Relaxed point defects in InSrBS4 (I222)

Each is one defect in a periodic cell, named by the atoms that it adds and removes. Nearby atoms may have rearranged, and its site needn't be the most stable one. Unless it was free, the lattice is the bulk crystal's, which may come from another functional.

B in place of one S atom (B9In8S31Sr8, charge +1), loosely relaxed in r2SCAN:
56
Lattice="-7.3435 7.3164 -6.0029 7.3435 7.3164 -6.0029 -7.3435 -7.3164 -6.0029" pbc="T T T"
In -3.663 10.84 -14.986
S -6.198 6.276 -13.887
S -12.12 2.486 -13.24
S -4.821 2.627 -13.173
S -2.495 12.003 -13.203
S -2.515 4.84 -13.105
S -9.891 4.685 -13.028
In -7.195 0.192 -12.012
B -3.661 3.707 -11.999
B -11.069 3.528 -11.941
In -7.335 7.08 -11.882
Sr -3.637 7.34 -11.832
S -9.961 2.377 -10.856
S -2.459 2.552 -10.899
S -4.807 4.745 -10.793
S -2.555 9.977 -10.763
S -1.117 -1.005 -10.35
S -8.475 -1.007 -10.257
B -0.003 0.404 -10.302
S -6.138 8.36 -10.193
S 1.159 8.356 -10.218
S -6.15 1.175 -10.058
S -1.131 6.138 -10.08
Sr 0.047 10.988 -9.135
In -10.989 -3.508 -8.992
In -3.699 -3.315 -9.02
B -7.336 0.008 -9.015
In -3.688 3.473 -9.01
B 0.047 7.288 -9.013
Sr -0.019 3.574 -8.793
B -0.139 0.079 -8.716
Sr -7.28 3.688 -8.706
S -6.192 -1.194 -7.922
S -1.089 8.45 -7.906
S -8.492 1.045 -7.808
S 1.207 6.229 -7.838
S -6.222 6.373 -7.702
S -1.292 1.021 -7.598
S -2.449 4.599 -7.187
S -4.847 2.508 -7.09
S 2.483 2.517 -7.086
In -6.767 -6.171 -6.29
Sr -3.469 7.168 -6.331
Sr 3.868 7.378 -6.281
In -7.358 -0.201 -6.016
B -3.668 3.62 -5.987
B 3.673 3.674 -6.008
Sr -3.727 -0.069 -5.816
S 2.528 4.888 -4.963
S -4.8 4.815 -4.902
S -4.938 -2.747 -4.816
S -2.565 2.544 -4.798
S -1.175 -1.16 -3.981
Sr -0.019 3.708 -3.45
B 0.031 0.032 -2.958
S -1.132 1.304 -2.012

B in place of one S atom (B9In8S31Sr8, charge +3), relaxed in r2SCAN:
56
Lattice="-7.3435 7.3164 -6.0029 7.3435 7.3164 -6.0029 -7.3435 -7.3164 -6.0029" pbc="T T T"
S -8.281 6.273 -16.399
In -10.817 3.762 -14.795
S -5.888 7.697 -14.766
S -4.716 2.682 -13.297
S -2.431 4.905 -13.1
S -2.43 12.113 -13.115
S -9.911 4.193 -12.53
In -14.128 0.409 -12.052
B -3.615 3.736 -12.057
In -7.196 -0.028 -11.951
In -0.093 7.217 -12.022
Sr -3.686 7.445 -11.884
S -2.442 2.58 -10.931
S -4.797 4.765 -10.897
S -2.398 9.976 -10.738
S -11.043 1.792 -10.538
B -12.64 0.949 -10.378
S -8.45 -1.115 -10.173
S 1.28 8.196 -10.207
S -6.196 1.176 -10.105
S -1.212 6.199 -10.079
S -6.119 8.448 -10.111
Sr 0.262 10.799 -9.395
In -3.828 3.431 -9.092
Sr -7.218 -3.593 -8.967
In -10.826 -3.383 -9.032
B -0.334 -0.089 -9.027
B -7.338 0.015 -8.992
Sr -0.227 3.533 -9.023
B 0.083 7.217 -9.031
B -7.31 7.297 -8.983
Sr -7.435 3.691 -8.943
In 3.151 4.314 -8.673
S -1.521 0.683 -7.892
S -8.532 1.083 -7.852
S 1.175 6.061 -7.85
S -6.15 6.162 -7.911
S -0.912 8.422 -7.858
S -6.154 -1.091 -7.848
S -5.01 -4.895 -7.36
S -2.41 4.414 -7.26
S -4.863 2.408 -7.135
S 2.49 2.756 -6.866
Sr -3.455 7.094 -6.885
B -3.635 3.474 -6.088
Sr 3.843 7.42 -6.12
B -4.12 -4.096 -5.879
Sr -3.853 -0.338 -5.932
B 3.77 3.8 -5.824
In -0.579 0.941 -5.649
S -4.667 4.741 -4.988
S -5.237 -2.857 -4.862
S -2.592 2.37 -4.826
S 2.777 4.974 -4.619
S -1.127 -1.024 -4.186
S -1.043 1.103 -1.781

B in place of one S atom (B9In8S31Sr8, charge -1), loosely relaxed in r2SCAN:
56
Lattice="-7.3435 7.3164 -6.0029 7.3435 7.3164 -6.0029 -7.3435 -7.3164 -6.0029" pbc="T T T"
B -6.279 8.083 -15.723
In -4.602 9.593 -15.455
S -6.051 6.635 -14.339
S -4.772 2.63 -13.232
S -2.433 4.811 -13.126
S -9.826 4.729 -13.011
S -4.842 9.79 -12.982
In -7.26 0.083 -11.971
B -11.049 3.583 -11.97
B -3.631 3.703 -12.031
In -14.317 -0.036 -11.81
Sr -3.479 7.389 -11.77
S -9.948 2.349 -10.897
S -2.541 2.565 -10.862
S -4.804 4.798 -10.934
S -2.415 10.041 -10.836
S -8.278 6.367 -10.36
S -8.443 -1.078 -10.154
S -1.416 -0.989 -10.161
S -6.263 1.263 -10.079
S -1.106 6.278 -10.129
S 1.245 8.435 -10.113
S -5.975 8.431 -10.042
Sr 0.032 11.128 -9.159
B -0.433 0.254 -9.105
In -10.914 -3.528 -9.026
In -3.611 -3.419 -9.02
B -7.342 0.039 -8.977
In -3.942 3.487 -9.043
Sr -7.855 3.736 -8.989
Sr -0.197 3.664 -8.957
B -7.205 7.288 -8.997
B 0.061 7.356 -8.967
Sr -7.259 -3.66 -8.946
S -6.117 -1.066 -7.885
S -6.161 6.054 -7.903
S -1.06 8.507 -7.861
S -8.519 1.05 -7.773
S 1.15 6.217 -7.827
S -1.423 1.148 -7.74
S -4.794 -4.742 -7.265
S -2.543 4.641 -7.285
S 4.673 4.757 -7.308
S -4.813 2.441 -7.032
Sr -3.581 7.258 -6.433
Sr 3.838 7.279 -6.228
In 0.285 0.453 -6.133
B 3.708 3.754 -6.07
In -7.203 -0.001 -5.987
B -3.62 3.603 -6.025
Sr -3.575 -0.111 -5.687
S -4.738 4.791 -4.917
S 2.487 4.823 -4.898
S -2.416 2.591 -4.828
S -4.859 -2.763 -4.743
S -0.944 1.039 -1.754

B in place of one S atom (B9In8S31Sr8, charge -3), loosely relaxed in r2SCAN:
56
Lattice="-7.3435 7.3164 -6.0029 7.3435 7.3164 -6.0029 -7.3435 -7.3164 -6.0029" pbc="T T T"
B -6.176 8.346 -15.94
In -4.512 9.796 -15.484
Sr -7.288 4.002 -15.163
S -5.794 6.854 -14.776
S -4.842 2.658 -13.152
S -9.8 4.779 -13.125
S -2.589 4.896 -13.031
In -7.106 6.375 -12.142
In -7.28 0.145 -11.979
B -10.996 3.664 -12.029
In -14.342 0.331 -11.918
B -3.697 3.711 -11.934
Sr -3.771 7.426 -11.761
S -9.862 2.467 -10.94
S -2.501 2.542 -10.895
S -2.396 10.021 -10.892
S -4.806 4.708 -10.678
S -8.487 -1.078 -10.196
S -1.263 -0.859 -10.23
S -6.193 8.322 -10.215
S -1.151 6.215 -10.07
S 1.156 8.431 -10.148
S -6.265 1.215 -10.042
In -3.591 -3.49 -9.078
B -0.205 0.354 -9.095
In -10.947 -3.513 -8.952
B -7.385 -0.002 -8.969
In -3.767 3.313 -8.951
B -7.319 7.326 -9.013
B 0.018 7.355 -8.97
Sr -0.155 3.542 -8.763
Sr -7.72 3.739 -8.839
S -6.211 -1.152 -7.898
S -1.098 8.521 -7.867
S -8.54 1.01 -7.758
S -6.216 6.17 -7.841
S 1.138 6.246 -7.812
S -1.146 1.053 -7.614
S -4.76 -4.714 -7.291
S 4.707 4.788 -7.321
S -2.535 4.63 -7.195
S -4.823 2.406 -6.979
S 2.515 2.57 -7.009
Sr -3.652 7.28 -6.314
Sr 3.889 7.292 -6.23
B 3.725 3.772 -6.124
In -7.283 -0.14 -5.964
B -3.629 3.585 -5.956
Sr -3.463 -0.049 -5.79
S -4.748 4.764 -4.897
S 2.528 4.869 -4.904
S -4.77 -2.612 -4.846
S -2.46 2.588 -4.744
S -1.276 -1.032 -3.987
Sr 0.142 3.575 -3.235
S -1.034 1.2 -1.813

B in place of one S atom (B9In8S31Sr8, charge +2, atomic moments summing to 0.7 μB), loosely relaxed in r2SCAN:
56
Lattice="-7.3435 7.3164 -6.0029 7.3435 7.3164 -6.0029 -7.3435 -7.3164 -6.0029" pbc="T T T"
S -6.115 6.299 -13.907
S -4.835 2.69 -13.201
S -2.526 12.017 -13.185
S -2.49 4.854 -13.143
S -9.942 4.679 -13.018
In -7.268 0.262 -11.991
B -3.632 3.724 -12.033
B -11.109 3.531 -11.892
In -7.235 7.181 -11.865
Sr -3.558 7.343 -11.775
S -2.417 2.541 -10.954
S -9.96 2.353 -10.878
S -4.751 4.753 -10.793
S -1.358 -1.333 -10.651
S -2.586 9.978 -10.725
B -0.271 -0.052 -10.304
S -8.482 -0.98 -10.24
S 1.186 8.396 -10.212
S -6.137 1.199 -10.071
S -1.119 6.204 -10.095
S -6.098 8.41 -10.131
S -8.468 6.165 -10.048
Sr 0.045 10.939 -9.152
In -10.989 -3.48 -9.027
In -3.775 -3.352 -8.983
B -7.325 0.037 -9.016
In -10.95 3.407 -8.951
In -3.629 3.433 -9.043
B -7.304 7.351 -8.962
B 0.044 7.355 -9.014
Sr 0.038 3.79 -8.752
B 0.01 0.088 -8.668
Sr -7.247 3.689 -8.712
S -6.165 -1.15 -7.921
S -1.125 8.49 -7.918
S -8.48 1.083 -7.805
S 1.205 6.332 -7.81
S -1.112 1.112 -7.69
S -6.21 6.354 -7.717
S -2.436 4.605 -7.213
S -4.897 -4.82 -7.121
S -4.779 2.467 -7.119
S 2.482 2.51 -7.057
Sr -3.491 7.172 -6.389
Sr 3.733 7.409 -6.337
In -6.876 -6.318 -6.221
In -7.316 -0.145 -6.026
B -3.64 3.611 -6.016
B 3.648 3.678 -5.97
Sr -3.704 -0.074 -5.733
S -4.805 4.802 -4.948
S 2.478 4.867 -4.943
S -2.527 2.561 -4.81
S -4.896 -2.727 -4.712
Sr -0.055 3.741 -3.329
S -1.164 1.251 -2.002

B in place of one S atom (B9In8S31Sr8, charge -2, atomic moments summing to 0.6 μB), loosely relaxed in r2SCAN:
56
Lattice="-7.3435 7.3164 -6.0029 7.3435 7.3164 -6.0029 -7.3435 -7.3164 -6.0029" pbc="T T T"
B -6.224 8.142 -15.85
In -4.554 9.633 -15.472
S -5.949 6.631 -14.651
S -4.814 2.657 -13.22
S -2.507 4.858 -13.108
S -9.771 4.751 -13.043
S -4.81 9.824 -13
In -6.981 7.277 -12.068
In -7.309 0.104 -11.979
B -10.996 3.627 -11.974
B -3.671 3.72 -12.013
In -14.376 0.109 -11.859
Sr -3.583 7.417 -11.722
S -9.892 2.38 -10.916
S -2.54 2.573 -10.882
S -4.841 4.779 -10.863
S -2.414 10.038 -10.843
S -8.471 -1.077 -10.156
S -1.393 -0.932 -10.19
S -6.269 1.241 -10.08
S -1.114 6.224 -10.115
S 1.219 8.412 -10.128
S -6.048 8.454 -9.979
Sr 0.016 11.177 -9.265
B -0.328 0.258 -9.103
In -10.942 -3.507 -9.021
In -3.598 -3.411 -9.029
B -7.354 0.026 -8.975
In -3.893 3.461 -9.027
B -7.268 7.325 -8.955
B 0.042 7.336 -8.971
Sr -0.166 3.581 -8.868
Sr -7.823 3.731 -8.935
S -6.134 -1.093 -7.897
S -6.213 6.086 -7.856
S -1.087 8.501 -7.886
S -8.514 1.035 -7.756
S 1.134 6.218 -7.81
S -1.264 1.088 -7.666
S -4.765 -4.692 -7.253
S -2.533 4.642 -7.273
S 4.707 4.8 -7.284
S -4.789 2.406 -7.038
Sr -3.643 7.271 -6.417
Sr 3.823 7.293 -6.201
B 3.721 3.766 -6.101
In -7.227 -0.076 -5.978
B -3.611 3.588 -6.022
Sr -3.514 -0.086 -5.734
S -4.745 4.764 -4.954
S 2.491 4.829 -4.9
S -2.426 2.598 -4.806
S -4.775 -2.699 -4.744
S -1.092 -0.973 -4.164
Sr 0.072 3.644 -3.009
S -1.028 1.111 -1.748

In in place of one S atom (B8In9S31Sr8, charge +1), relaxed in r2SCAN:
56
Lattice="-7.3435 7.3164 -6.0029 7.3435 7.3164 -6.0029 -7.3435 -7.3164 -6.0029" pbc="T T T"
S -6.529 6.166 -13.876
S -2.636 4.874 -13.158
S -4.837 9.804 -13.178
S -2.529 12.027 -13.225
S -4.894 2.6 -13.124
S -9.897 4.751 -13.015
In -7.282 0.192 -12.031
B -3.736 3.726 -11.996
Sr -3.702 7.357 -11.592
S -10.052 2.401 -10.941
S -2.494 2.611 -10.919
S -4.87 4.749 -10.778
S -2.544 9.967 -10.83
S -8.409 -1.053 -10.198
S -1.287 -1.116 -10.234
S 1.173 8.356 -10.219
S -6.153 1.197 -10.125
S -1.177 6.199 -10.115
S -6.187 8.394 -10.087
Sr 0.026 10.971 -9.322
In -3.63 -3.274 -9.06
In -10.944 -0.087 -9.136
B -7.278 0.05 -9.022
In -3.717 3.461 -9
Sr -0.035 3.623 -8.953
B 0.02 7.316 -9.018
Sr -7.314 3.785 -8.86
B -0.644 -0.414 -8.717
S -6.134 -1.086 -7.899
S -8.45 1.124 -7.852
S -1.115 8.49 -7.935
S -1.421 1.003 -7.812
S 1.142 6.235 -7.847
S -6.351 6.311 -7.661
S -4.864 -4.687 -7.378
S -2.446 4.645 -7.224
S -4.87 2.565 -7.056
Sr -3.703 7.273 -6.723
B -3.808 -3.729 -6.06
B 3.647 3.659 -6.053
Sr 3.821 7.348 -6.148
In -7.375 -0.137 -6.028
B -3.605 3.647 -5.997
Sr -3.753 -0.052 -5.855
In -0.101 0.067 -5.891
In -6.936 -6.424 -5.678
S 2.464 4.817 -4.995
S -5.008 -2.688 -4.883
S -2.448 2.527 -4.883
S -4.67 4.804 -4.828
S -1.256 -1.045 -4.035
In -3.696 -3.65 -3.059
Sr 0.037 3.672 -3.092
In -3.605 3.465 -2.976
B -0.073 0.054 -2.841
S -1.167 1.257 -1.793

In in place of one S atom (B8In9S31Sr8, charge +3), relaxed in r2SCAN:
56
Lattice="-7.3435 7.3164 -6.0029 7.3435 7.3164 -6.0029 -7.3435 -7.3164 -6.0029" pbc="T T T"
In -5.042 8.578 -16.018
S -6.427 6.307 -13.881
S -4.833 2.66 -13.192
S -2.362 12.116 -13.221
S -2.551 4.889 -13.116
S -9.816 4.544 -12.922
Sr -3.55 0.173 -12.072
B -11.104 3.403 -11.982
B -3.714 3.764 -12.012
In -7.307 0.083 -11.945
Sr -3.658 7.429 -11.926
In -14.268 0.118 -11.834
B -3.101 11.377 -11.706
S -10.179 2.135 -10.866
S -2.547 2.637 -10.875
S -4.871 4.822 -10.845
S -2.26 10.028 -10.8
S -1.181 -1.084 -10.254
S -8.361 -1.182 -10.176
S -1.176 6.294 -10.2
S 1.292 8.317 -10.157
S -6.099 1.103 -10.117
S -6.152 8.461 -10.064
Sr -7.512 3.621 -9.187
Sr -0.383 3.664 -9.067
B 0.075 7.274 -9.085
Sr 0.19 10.942 -9.092
In -10.958 -3.522 -9.017
B -7.279 -0.053 -9.01
In -3.914 3.494 -9.011
In -3.624 -3.549 -8.933
B -7.343 7.315 -8.908
Sr -7.409 -3.666 -8.807
B -0.589 -0.374 -8.683
In 3.007 4.455 -8.589
S -8.511 1.056 -7.914
S -0.979 8.405 -7.898
S -6.116 -1.123 -7.843
S -1.538 0.938 -7.845
S 2.061 2.281 -7.777
S -6.236 6.116 -7.847
S 1.131 6.102 -7.847
S -4.903 -4.82 -7.308
S -2.487 4.514 -7.227
S -4.937 2.505 -7.044
Sr -3.536 7.16 -6.875
In -7.303 0.075 -6.056
B -3.688 3.584 -5.988
Sr -3.753 -0.12 -5.907
In -0.114 0.306 -5.907
S 2.747 4.798 -4.975
S -5.024 -2.829 -4.921
S -4.748 4.866 -4.901
S -2.56 2.505 -4.804
S -1.205 -1.001 -4.109
S -1.035 1.077 -1.646

In in place of one S atom (B8In9S31Sr8, charge -1), loosely relaxed in r2SCAN:
56
Lattice="-7.3435 7.3164 -6.0029 7.3435 7.3164 -6.0029 -7.3435 -7.3164 -6.0029" pbc="T T T"
In -5.878 8.452 -15.967
Sr -7.381 3.761 -15.076
In -3.938 10.302 -15.143
S -6.296 6.427 -14.032
S -2.74 11.876 -13.41
S -4.798 2.551 -13.187
S -9.791 4.876 -13.169
S -2.502 4.79 -13.128
In -7.229 0.115 -11.983
B -10.912 3.735 -12.027
B -3.658 3.653 -12.008
Sr -3.62 7.347 -11.766
S -9.643 2.616 -11.03
S -2.521 2.546 -10.863
S -4.845 4.729 -10.903
S -2.47 9.992 -10.827
S -8.446 -1.097 -10.204
S -1.334 -1.011 -10.181
S 1.162 8.443 -10.169
S -6.177 1.157 -10.056
S -1.129 6.214 -10.096
S -6.143 8.391 -10.106
In -10.998 -3.588 -8.999
In -3.649 -3.428 -9.031
B -7.355 -0.01 -8.993
B -0.403 0.155 -8.971
In -3.832 3.507 -9.026
Sr -7.592 3.64 -9.032
B -7.31 7.233 -9.019
B 0.042 7.347 -8.992
Sr -7.32 -3.699 -8.927
Sr -0.157 3.708 -8.644
S -6.145 6.007 -8.056
S -6.18 -1.118 -7.862
S -1.08 8.473 -7.864
S -8.555 1.024 -7.821
S 1.205 6.264 -7.848
S -1.487 1.12 -7.729
S -4.738 -4.687 -7.213
S -2.602 4.72 -7.211
S -4.898 2.53 -7.063
S 2.36 2.46 -6.833
Sr 3.871 7.26 -6.24
Sr -3.519 7.371 -6.218
In -7.318 -0.059 -5.99
In 0.007 0.172 -6.022
B -3.699 3.647 -5.994
B 3.61 3.66 -6.006
In -7.004 7.075 -5.993
Sr -3.673 -0.014 -5.837
S -4.811 4.801 -4.863
S 2.515 4.887 -4.899
S -4.722 -2.568 -4.84
S -2.495 2.598 -4.83
S -1.151 -1.066 -4.229
S -1.019 0.998 -1.784

In in place of one S atom (B8In9S31Sr8, charge -3), loosely relaxed in r2SCAN:
56
Lattice="-7.3435 7.3164 -6.0029 7.3435 7.3164 -6.0029 -7.3435 -7.3164 -6.0029" pbc="T T T"
In -5.203 8.037 -15.295
In -3.603 3.706 -14.937
S -6.392 5.986 -13.568
S -12.034 2.635 -13.391
S -9.738 4.912 -13.358
S -4.666 2.439 -13.123
S -2.41 4.715 -13.063
In -7.136 0.127 -12.045
Sr -3.685 7.329 -12.021
B -3.59 3.593 -11.942
In -14.107 0.544 -11.776
S -9.767 2.759 -11.096
S -2.491 9.963 -10.997
S -4.814 4.724 -10.912
S -2.516 2.529 -10.698
S -8.435 -1.055 -10.281
S -0.964 -0.941 -10.189
S 1.152 8.379 -10.236
S -6.26 1.268 -10.087
S -1.131 6.14 -10.115
S -6.133 8.215 -9.93
In 3.075 3.362 -9.368
Sr -0.026 11.034 -9.237
B -7.375 0.036 -9.045
Sr -7.764 3.676 -8.962
In -3.862 3.692 -8.952
B 0.038 7.29 -9.035
B -0.064 -0.018 -8.756
B -7.377 7.204 -8.787
Sr -0.138 3.485 -8.629
S -6.164 -1.093 -8.012
S 1.184 6.194 -7.902
S -1.054 8.454 -7.911
S -8.522 0.994 -7.788
S -6.384 5.971 -7.72
S -1.301 0.996 -7.648
S 4.412 4.524 -7.492
S -2.546 4.743 -7.142
S -4.868 2.573 -7.04
S 2.065 2.408 -6.616
B -3.574 -3.481 -6.235
B 3.459 3.593 -6.101
Sr 4.124 7.211 -6.129
Sr -3.465 7.406 -6.089
In -7.272 -0.263 -6.029
Sr -3.603 0.098 -5.996
B -3.658 3.658 -5.941
In -0.043 0.004 -5.78
S -4.788 -2.334 -5.266
S 2.525 4.945 -4.952
S -2.45 2.599 -4.802
S -4.765 4.781 -4.79
S -1.355 -1.018 -3.978
In 3.762 3.865 -3.172
Sr 0.122 3.601 -3.14
S -1.036 1.17 -1.722

In in place of one S atom (B8In9S31Sr8, charge +2, atomic moments summing to 0.6 μB), relaxed in r2SCAN:
56
Lattice="-7.3435 7.3164 -6.0029 7.3435 7.3164 -6.0029 -7.3435 -7.3164 -6.0029" pbc="T T T"
In -4.843 7.928 -15.632
S -6.543 6.244 -13.812
S -4.847 2.642 -13.202
S -2.599 4.906 -13.174
S -2.366 12.099 -13.221
S -9.904 4.653 -12.985
B -3.71 3.755 -12.046
In -14.225 0.345 -11.787
Sr -3.695 7.42 -11.849
B -3.142 11.361 -11.719
S -2.507 2.634 -10.937
S -4.863 4.8 -10.86
S -2.323 10.007 -10.794
S -10.17 2.437 -10.717
S -1.193 -1.096 -10.273
S -8.434 -1.138 -10.213
S -6.146 1.108 -10.168
S -1.217 6.308 -10.18
S 1.203 8.381 -10.197
S -6.152 8.5 -10.068
B -7.331 -0.006 -9.052
In -3.795 3.526 -9.051
Sr -7.383 3.677 -9.124
Sr -0.215 3.691 -9.13
B 0.035 7.316 -9.052
Sr 0.101 10.938 -9.091
In -10.989 -3.593 -9.049
In -3.694 -3.58 -8.935
In 3.43 3.87 -8.87
Sr -7.437 -3.633 -8.826
B -0.656 -0.393 -8.692
S -6.177 -1.092 -7.873
S -1.547 0.979 -7.879
S -8.535 1.103 -7.934
S 1.182 6.158 -7.926
S -1.047 8.44 -7.863
S -6.198 6.205 -7.802
S 2.043 2.214 -7.683
S -4.906 -4.81 -7.21
S -2.438 4.542 -7.239
S -4.883 2.497 -7.134
Sr -3.504 7.169 -6.611
Sr 3.797 7.447 -6.154
In -7.378 0.053 -6.064
B -3.65 3.559 -6.041
In 0.11 7.28 -6.022
B -3.831 -3.755 -5.947
Sr -3.789 -0.077 -5.896
In -0.18 0.4 -5.894
S 2.714 4.796 -4.99
S -5.045 -2.645 -4.884
S -4.769 4.758 -4.949
S -2.516 2.489 -4.841
S -1.169 -0.991 -4.095
B 0.021 0.027 -2.887
S -1.054 1.114 -1.673

In in place of one S atom (B8In9S31Sr8, charge -2, atomic moments summing to 0.6 μB), loosely relaxed in r2SCAN:
56
Lattice="-7.3435 7.3164 -6.0029 7.3435 7.3164 -6.0029 -7.3435 -7.3164 -6.0029" pbc="T T T"
In -5.905 8.509 -16.038
In -3.931 10.277 -15.148
In -3.724 3.839 -15.014
S -6.204 6.408 -14.452
S -2.745 11.877 -13.4
S -4.858 2.606 -13.209
S -9.724 4.873 -13.173
S -2.59 4.859 -13.105
In -7.302 0.173 -11.985
B -3.71 3.669 -12.007
B -10.855 3.757 -12.014
In -7.046 7.225 -12.025
Sr -3.667 7.363 -11.586
S -9.613 2.601 -11.024
S -2.531 2.527 -10.939
S -4.865 4.693 -10.816
S -2.473 10.009 -10.803
S -8.48 -1.072 -10.198
S -1.442 -0.967 -10.23
S 1.176 8.421 -10.155
S -6.183 1.156 -10.066
S -1.087 6.16 -10.101
S -6.141 8.492 -9.951
Sr -0.071 11.102 -9.192
In -3.672 -3.375 -9.016
B -7.36 -0.007 -8.988
B -0.418 0.122 -9.009
In -3.787 3.369 -9.028
Sr -7.577 3.671 -9.016
B -7.321 7.288 -8.989
B 0.039 7.327 -8.994
Sr -7.375 -3.694 -8.923
Sr -0.132 3.639 -8.521
S -6.165 6.038 -8
S -6.182 -1.136 -7.888
S -1.117 8.466 -7.91
S -8.521 1.036 -7.796
S 1.173 6.266 -7.805
S -1.362 1.046 -7.65
S -4.709 -4.636 -7.18
S -2.606 4.685 -7.237
S -4.857 2.444 -7.054
S 2.396 2.422 -6.825
Sr -3.603 7.347 -6.279
Sr 3.797 7.272 -6.281
In -7.279 -0.086 -5.988
B -3.687 3.616 -6.004
B 3.612 3.65 -6.007
In -7.107 7.156 -6.002
Sr -3.518 -0.003 -5.778
S -4.839 4.779 -4.958
S 2.49 4.873 -4.912
S -4.633 -2.519 -4.823
S -2.496 2.64 -4.78
S -1.148 -1.049 -4.152
S -1.11 1.031 -1.783

In in place of one Sr atom (B8In9S32Sr7, charge +1), loosely relaxed in r2SCAN:
56
Lattice="-7.3435 7.3164 -6.0029 7.3435 7.3164 -6.0029 -7.3435 -7.3164 -6.0029" pbc="T T T"
S -6.214 8.434 -16.055
In -11.044 3.604 -14.961
In -3.651 10.798 -14.964
Sr -7.424 3.658 -14.924
S -6.222 6.208 -13.84
S -4.811 2.659 -13.326
S -9.842 4.627 -13.103
S -2.468 4.79 -13.128
S -2.553 12.037 -13.127
S -11.994 2.226 -13.039
B -3.69 3.668 -12.078
Sr -3.656 7.308 -12.064
In 0.029 7.326 -11.96
B -3.698 10.947 -11.957
In -7.511 -0.037 -11.914
In 0.041 0.081 -11.936
B -10.863 3.466 -11.901
S -2.532 2.494 -10.982
S -4.831 4.722 -10.864
S -9.731 2.433 -10.756
S -2.527 9.84 -10.817
S -6.166 1.055 -10.152
S -1.176 6.152 -10.17
S -1.165 -1.099 -10.15
S -6.158 8.445 -10.137
S -8.497 -1.129 -10.009
S 1.105 8.391 -10.033
In -11.045 -3.264 -9.088
In -3.764 3.364 -9.1
Sr -7.367 3.632 -9.061
B -0.048 0.009 -8.983
Sr 0.014 3.634 -9.029
B -0.075 7.231 -8.975
B -7.293 -0.034 -8.942
S -6.172 6.229 -7.864
S -1.34 8.292 -7.853
S -6.119 -1.116 -7.783
S -8.44 1.108 -7.806
S -1.239 1.089 -7.81
S 1.051 6.185 -7.772
S -2.567 4.816 -7.346
In -3.764 7.087 -7.203
S 2.463 2.532 -7.082
S -4.887 2.632 -7.081
B -3.686 3.824 -6.065
Sr 3.582 7.294 -6.136
In 0.011 0.026 -5.988
Sr -3.67 -0.022 -5.928
S -4.657 5.178 -5.071
S -4.774 -2.738 -4.875
S -2.595 2.728 -4.879
S 2.496 4.726 -4.792
S -1.152 -1.061 -4.115
B 0.01 0.059 -3.009
Sr -0.044 3.664 -3.041
S -1.123 1.111 -1.832

In in place of one Sr atom (B8In9S32Sr7, charge -1), loosely relaxed in r2SCAN:
56
Lattice="-7.3435 7.3164 -6.0029 7.3435 7.3164 -6.0029 -7.3435 -7.3164 -6.0029" pbc="T T T"
In -3.706 10.935 -15.02
S -6.204 6.222 -13.878
S -4.834 2.547 -13.177
S -2.526 12.053 -13.167
S -2.509 4.748 -13.142
S -9.826 4.77 -13.132
B -3.682 3.635 -12.021
Sr -3.675 7.3 -11.975
S -2.526 2.517 -10.895
S -9.856 2.573 -10.863
S -4.849 4.726 -10.872
S -2.515 9.875 -10.862
S -1.166 -1.107 -10.173
S -6.206 1.077 -10.183
S -1.148 6.221 -10.156
S -6.202 8.375 -10.152
S 1.218 8.385 -10.167
S -8.45 -1.186 -10.102
S 1.083 1.159 -10.102
Sr -7.41 3.621 -9.076
Sr 0.061 10.981 -9.091
Sr -7.284 -3.693 -8.951
In -3.65 -3.594 -9.009
B -7.314 -0.044 -9.012
B -0.049 0.014 -9.008
In -3.709 3.567 -9.02
B 0.03 7.328 -9.012
Sr -0.056 3.662 -8.943
S -6.125 -1.103 -7.856
S -8.496 1.066 -7.87
S -6.263 6.131 -7.913
S -1.109 8.479 -7.93
S -1.23 1.074 -7.846
S 1.13 6.21 -7.835
S -4.84 -4.705 -7.184
S -2.522 4.68 -7.193
S -4.87 2.51 -7.142
S 2.496 2.533 -7.134
In -3.695 7.308 -6.132
Sr 3.651 7.296 -6.058
B -3.674 -3.649 -6.006
In -7.317 -0.009 -6.012
Sr -3.681 -0.02 -5.979
In -0.026 -0.024 -6.008
B -3.682 3.616 -6.019
B 3.664 3.649 -6.009
In -7.244 7.307 -6.002
In -0.154 7.314 -6.009
S -4.857 -2.563 -4.863
S -2.496 2.536 -4.87
S -4.845 4.71 -4.875
S 2.505 4.762 -4.881
S -1.225 -1.111 -4.166
B -0.045 -0.041 -3.009
In -3.658 3.67 -3.024
S -1.157 1.075 -1.841
